Relaxed structures from a DFT study of gaseous IrCp(CO)(NCMe); name: (acetonitrile)(carbonyl)(cyclopentadienyl)iridium

They can include metastable forms and fragments. An ion may have rearranged or come apart. Learned potentials proposed many of the starting structures.

The neutral form of IrCp(CO)(NCMe) (8 C, 8 H, 1 Ir, 1 N and 1 O atoms, singlet), relaxed in ωB97X-D3(BJ):
19
pbc="F F F"
Ir -0.476 -0.359 -0.508
C -1.256 -1.531 1.319
C -1.659 -2.123 0.086
C -0.473 -2.571 -0.615
C 0.663 -2.247 0.177
C 0.176 -1.531 1.32
H -1.906 -1.125 2.091
H -2.685 -2.279 -0.245
H -0.465 -3.112 -1.56
H 1.703 -2.467 -0.055
H 0.801 -1.11 2.109
C -1.192 0.328 -2.049
O -1.642 0.765 -3.023
C 1.629 3.655 0.239
C 0.961 2.376 0.005
N 0.432 1.377 -0.189
H 1.04 4.466 -0.214
H 2.634 3.649 -0.207
H 1.715 3.839 1.319

The cation of IrCp(CO)(NCMe) (8 C, 8 H, 1 Ir, 1 N and 1 O atoms, charge +1, doublet), relaxed in ωB97X-D3(BJ):
19
pbc="F F F"
Ir -0.454 -0.368 -0.457
C -1.235 -1.507 1.306
C -1.669 -2.09 0.075
C -0.503 -2.536 -0.646
C 0.65 -2.225 0.139
C 0.197 -1.537 1.312
H -1.876 -1.073 2.073
H -2.704 -2.214 -0.245
H -0.505 -3.053 -1.605
H 1.685 -2.429 -0.131
H 0.836 -1.147 2.104
C -1.271 0.194 -2.085
O -1.789 0.461 -3.06
C 1.665 3.686 0.283
C 0.998 2.411 0.052
N 0.474 1.409 -0.132
H 1.138 4.479 -0.269
H 2.705 3.622 -0.071
H 1.657 3.916 1.358

The anion of IrCp(CO)(NCMe) (8 C, 8 H, 1 Ir, 1 N and 1 O atoms, charge -1, doublet), relaxed in ωB97X-D3(BJ):
19
pbc="F F F"
Ir -1.324 -0.198 -0.395
C -1.861 -2.167 0.734
C -0.661 -2.329 -0.025
C 0.332 -1.43 0.507
C -0.252 -0.713 1.599
C -1.614 -1.138 1.699
H -2.794 -2.712 0.595
H -0.508 -3.04 -0.837
H 1.368 -1.357 0.174
H 0.246 0.017 2.237
H -2.341 -0.761 2.42
C -1.176 0.654 -1.973
O -1.031 1.233 -2.996
C 1.613 2.121 -0.92
C 2.587 2.734 -0.017
N 3.359 3.218 0.69
H 0.816 1.582 -0.372
H 2.114 1.398 -1.58
H 1.13 2.887 -1.541

The neutral form of Ir(CO)(NCMe) (3 C, 3 H, 1 Ir, 1 N and 1 O atoms, doublet), relaxed in ωB97X-D3(BJ):
9
pbc="F F F"
Ir -1.967 0.932 0.511
C -3.576 1.699 0.922
O -4.586 2.18 1.181
C 2.123 -1.007 -0.549
C 0.841 -0.402 -0.215
N -0.166 0.075 0.047
H 2.672 -1.228 0.368
H 2.703 -0.317 -1.162
H 1.956 -1.932 -1.103

The cation of Ir(CO)(NCMe) (3 C, 3 H, 1 Ir, 1 N and 1 O atoms, charge +1, triplet), relaxed in ωB97X-D3(BJ):
9
pbc="F F F"
Ir -2.02 0.769 0.502
C -3.757 1.43 0.936
O -4.782 1.821 1.192
C 2.211 -0.842 -0.551
C 0.889 -0.339 -0.222
N -0.153 0.057 0.037
H 2.845 -0.789 0.337
H 2.639 -0.23 -1.347
H 2.127 -1.878 -0.885

The anion of Ir(CO)(NCMe) (3 C, 3 H, 1 Ir, 1 N and 1 O atoms, charge -1, singlet), relaxed in ωB97X-D3(BJ):
9
pbc="F F F"
Ir 0.327 -1.777 1.353
C 1.11 -3.348 1.728
O 1.693 -4.366 1.846
C -0.601 1.971 -1.105
C -0.398 0.828 -0.223
N -0.174 -0.111 0.411
H 0.326 2.205 -1.635
H -0.908 2.85 -0.533
H -1.376 1.747 -1.842
